Relaxed structures: P42/mnm MoO2(100) on Pmn21 Cu2MgSiS4(010)

7 cells of MoO2(100) on 2 of Cu2MgSiS4(010), with [012] along [100]; the film is strained by +3.6% and −4.1% in the plane and +0.8% along its normal. The learned potential PET-MAD placed the film on the substrate, for up to three pairs of terminations. DFT then relaxed up to 6 Å on each side of the interface, with the rest of the substrate held and the rest of the film rigid, and the same atoms of each slab alone.

The interface (24 Cu, 12 Mg, 35 Mo, 70 O, 48 S and 12 Si atoms), relaxed in r2SCAN+rVV10:
201
Lattice="0 7.5068 0 -12.3078 0 0 0 0 44.8" pbc="T T F"
S -11.566 1.722 6.956
S -5.412 1.722 6.956
S -11.565 5.784 6.958
S -5.412 5.784 6.958
Cu -9.486 1.859 7.674
Cu -3.332 1.859 7.674
Cu -9.486 5.642 7.679
Cu -3.332 5.642 7.679
S -8.265 7.505 7.864
S -2.111 7.505 7.864
Si -12.256 0 7.992
Si -6.102 0 7.992
Mg -12.175 3.753 8.188
Mg -6.021 3.753 8.188
S -8.511 3.752 8.34
S -2.358 3.752 8.34
S -11.631 0.004 10.068
S -5.477 0.004 10.068
Mg -9.168 0.002 10.167
Mg -3.014 0.002 10.167
Si -9.186 3.755 10.379
Si -3.032 3.755 10.379
S -11.319 3.755 10.482
S -5.166 3.755 10.482
Cu -12.298 1.832 11.246
Cu -6.144 1.832 11.246
Cu -12.299 5.68 11.244
Cu -6.145 5.68 11.244
S -8.417 2.024 11.373
S -2.263 2.024 11.373
S -8.418 5.487 11.372
S -2.264 5.487 11.372
S -11.506 1.72 13.417
S -5.353 1.72 13.417
S -11.506 5.787 13.417
S -5.353 5.787 13.417
Cu -9.239 1.895 13.52
Cu -3.085 1.895 13.52
Cu -9.239 5.612 13.52
Cu -3.085 5.612 13.52
S -8.243 0 14.334
S -2.09 0 14.334
Si -12.261 0 14.441
Si -6.107 0 14.441
Mg -12.248 3.753 14.585
Mg -6.094 3.753 14.585
S -8.546 3.753 14.68
S -2.392 3.753 14.68
S -11.623 0 16.48
S -5.469 0 16.48
Mg -9.171 0 16.576
Mg -3.017 0 16.576
Si -9.184 3.753 16.72
Si -3.03 3.753 16.72
S -11.32 3.753 16.826
S -5.167 3.753 16.826
Cu -6.162 1.858 17.641
Cu -0.008 1.858 17.641
Cu -6.162 5.648 17.641
Cu -0.008 5.648 17.641
S -8.43 2.034 17.743
S -2.276 2.034 17.743
S -8.43 5.473 17.743
S -2.276 5.473 17.743
S -11.496 1.679 19.759
S -5.346 1.689 19.78
S -11.495 5.828 19.781
S -5.334 5.856 19.789
Cu -9.222 1.84 19.911
Cu -3.075 1.77 19.899
Cu -9.22 5.7 19.911
Cu -3.059 5.666 19.912
Si -12.305 0.01 20.825
Mg -12.22 3.741 20.816
Mg -6.117 3.775 20.761
S -8.266 0.017 20.915
Si -6.119 0.022 20.875
S -2.355 3.706 20.92
S -2.131 7.478 20.945
S -8.544 3.769 20.988
S -11.58 0.066 22.845
S -5.421 0.083 22.915
Si -2.983 3.713 22.943
S -5.113 3.813 22.941
S -11.262 3.678 23.045
Si -9.117 3.812 23.041
Mg -9.157 7.446 23.287
Cu -0.035 5.579 23.39
Mg -2.999 7.266 23.449
Cu -6.068 5.632 23.83
Cu -0.101 1.903 23.9
Cu -6.116 2.005 23.857
S -2.417 2.008 24.042
S -8.446 2.143 24.164
S -2.06 5.157 24.164
S -8.262 5.374 24.204
O -10.398 6.928 25.496
O -4.95 5.52 25.572
O -2.96 7.31 25.64
O -5.859 2.675 25.75
O -0.393 1.615 25.882
O -11.385 4.027 25.922
O -7.772 0.416 26.08
Mo -2.276 1.461 26.69
Mo -7.542 2.401 26.694
Mo -11.155 5.663 26.737
Mo -6.057 4.359 26.804
Mo -9.365 0.113 26.936
Mo -0.641 3.221 26.881
Mo -4.169 6.597 26.888
O -4.166 0.927 27.569
O -9.424 1.938 27.596
O -0.581 5.289 27.607
O -2.43 3.137 27.716
O -7.777 4.134 27.68
O -5.971 6.32 27.675
O -11.217 7.392 27.809
O -1.572 0.458 28.162
O -6.816 1.56 28.239
O -5.094 3.614 28.225
O -10.348 4.755 28.209
O -3.248 5.7 28.195
O -12.075 2.491 28.376
O -8.545 6.72 28.375
Mo -5.07 1.825 29.225
Mo -10.285 3.003 29.238
Mo -1.483 6.215 29.204
Mo -6.765 7.284 29.243
Mo -12.209 0.616 29.271
Mo -3.379 3.877 29.275
Mo -8.686 4.897 29.271
O -5.096 0.024 30.247
O -10.447 1.136 30.201
O -1.637 4.353 30.195
O -6.918 5.406 30.197
O -3.355 2.154 30.262
O -8.623 3.183 30.276
O -12.158 6.418 30.282
O -7.758 0.546 30.691
O -0.739 1.624 30.723
O -5.99 2.695 30.698
O -11.27 3.788 30.7
O -4.251 4.835 30.688
O -9.523 5.889 30.731
O -2.488 7.016 30.678
Mo -9.466 0.186 31.713
Mo -2.433 1.258 31.713
Mo -7.708 2.331 31.713
Mo -0.675 3.403 31.713
Mo -5.949 4.476 31.713
Mo -11.224 5.548 31.713
Mo -4.191 6.62 31.713
O -4.115 0.862 32.767
O -9.39 1.934 32.767
O -2.357 3.006 32.767
O -7.632 4.079 32.767
O -0.599 5.151 32.767
O -5.873 6.224 32.767
O -11.148 7.296 32.767
O -1.493 0.321 33.174
O -6.768 1.393 33.174
O -12.043 2.466 33.174
O -5.01 3.538 33.174
O -10.284 4.611 33.174
O -3.251 5.683 33.174
O -8.526 6.755 33.174
Mo -12.1 0.702 34.149
Mo -5.067 1.774 34.149
Mo -10.342 2.846 34.149
Mo -3.309 3.919 34.149
Mo -8.584 4.991 34.149
Mo -1.55 6.064 34.149
Mo -6.825 7.136 34.149
O -5.139 0.013 35.263
O -10.414 1.086 35.263
O -3.381 2.158 35.263
O -8.655 3.23 35.263
O -1.622 4.303 35.263
O -6.897 5.375 35.263
O -12.172 6.448 35.263
O -7.707 0.511 35.756
O -0.674 1.584 35.756
O -5.948 2.656 35.756
O -11.223 3.729 35.756
O -4.19 4.801 35.756
O -9.465 5.873 35.756
O -2.432 6.946 35.756
Mo -9.473 0.193 36.588
Mo -2.44 1.265 36.588
Mo -7.715 2.337 36.588
Mo -0.682 3.41 36.588
Mo -5.956 4.482 36.588
Mo -11.231 5.555 36.588
Mo -4.198 6.627 36.588
O -3.505 0.336 37.885
O -8.78 1.408 37.885
O -1.746 2.481 37.885
O -7.021 3.553 37.885
O -12.296 4.626 37.885
O -5.263 5.698 37.885
O -10.538 6.77 37.885

The strained slab of P42/mnm MoO2(100) alone (35 Mo and 70 O atoms), relaxed in r2SCAN+rVV10:
105
Lattice="0 7.5068 0 -12.3078 0 0 0 0 25.6" pbc="T T F"
O -3.248 0.15 6.573
O -6.715 3.375 6.61
O -8.413 1.021 6.676
O -1.274 2.173 6.731
O -11.863 4.255 6.707
O -10.032 6.392 6.76
O -4.403 4.966 7.105
Mo -7.807 2.365 7.936
Mo -4.128 6.688 7.864
Mo -2.513 1.34 7.978
Mo -5.992 4.36 7.982
Mo -11.298 5.571 7.957
Mo -9.464 0.204 8.062
Mo -0.694 3.418 8.06
O -0.832 5.317 8.639
O -5.962 6.306 8.631
O -4.318 1.022 8.716
O -9.568 2.098 8.735
O -7.841 4.192 8.744
O -11.326 7.458 8.665
O -2.523 3.178 8.756
O -1.591 0.452 9.302
O -6.886 1.508 9.297
O -12.08 2.511 9.396
O -5.092 3.558 9.427
O -10.439 4.763 9.354
O -3.325 5.883 9.372
O -8.529 6.793 9.376
Mo -12.212 0.644 10.388
Mo -5.194 1.709 10.383
Mo -10.314 3.024 10.41
Mo -3.326 4.087 10.389
Mo -8.714 4.917 10.396
Mo -1.59 6.162 10.383
Mo -6.766 7.299 10.364
O -10.463 1.134 11.318
O -3.425 2.212 11.307
O -6.944 5.417 11.294
O -8.632 3.222 11.396
O -1.629 4.326 11.37
O -12.159 6.433 11.376
O -5.105 7.497 11.385
O -7.778 0.572 11.812
O -0.766 1.612 11.808
O -6.031 2.682 11.846
O -4.28 4.868 11.83
O -9.55 5.913 11.833
O -2.5 7.004 11.848
O -11.299 3.796 11.851
Mo -9.496 0.199 12.847
Mo -2.463 1.272 12.847
Mo -7.738 2.344 12.847
Mo -0.705 3.417 12.847
Mo -5.979 4.489 12.847
Mo -11.254 5.561 12.847
Mo -4.221 6.634 12.847
O -4.145 0.875 13.901
O -9.42 1.948 13.901
O -2.387 3.02 13.901
O -7.662 4.092 13.901
O -0.629 5.165 13.901
O -5.903 6.237 13.901
O -11.178 7.309 13.901
O -1.523 0.334 14.308
O -6.798 1.407 14.308
O -12.073 2.479 14.308
O -5.04 3.552 14.308
O -10.314 4.624 14.308
O -3.281 5.697 14.308
O -8.556 6.769 14.308
Mo -12.13 0.715 15.283
Mo -5.097 1.788 15.283
Mo -10.372 2.86 15.283
Mo -3.339 3.932 15.283
Mo -8.614 5.005 15.283
Mo -1.58 6.077 15.283
Mo -6.855 7.149 15.283
O -5.169 0.027 16.397
O -10.444 1.099 16.397
O -3.411 2.171 16.397
O -8.685 3.244 16.397
O -1.652 4.316 16.397
O -6.927 5.389 16.397
O -12.202 6.461 16.397
O -7.737 0.525 16.89
O -0.704 1.597 16.89
O -5.978 2.67 16.89
O -11.253 3.742 16.89
O -4.22 4.814 16.89
O -9.495 5.887 16.89
O -2.462 6.959 16.89
Mo -9.503 0.206 17.722
Mo -2.47 1.278 17.722
Mo -7.745 2.351 17.722
Mo -0.712 3.423 17.722
Mo -5.986 4.496 17.722
Mo -11.261 5.568 17.722
Mo -4.228 6.641 17.722
O -3.535 0.349 19.019
O -8.809 1.422 19.019
O -1.776 2.494 19.019
O -7.051 3.566 19.019
O -0.018 4.639 19.019
O -5.293 5.711 19.019
O -10.568 6.784 19.019
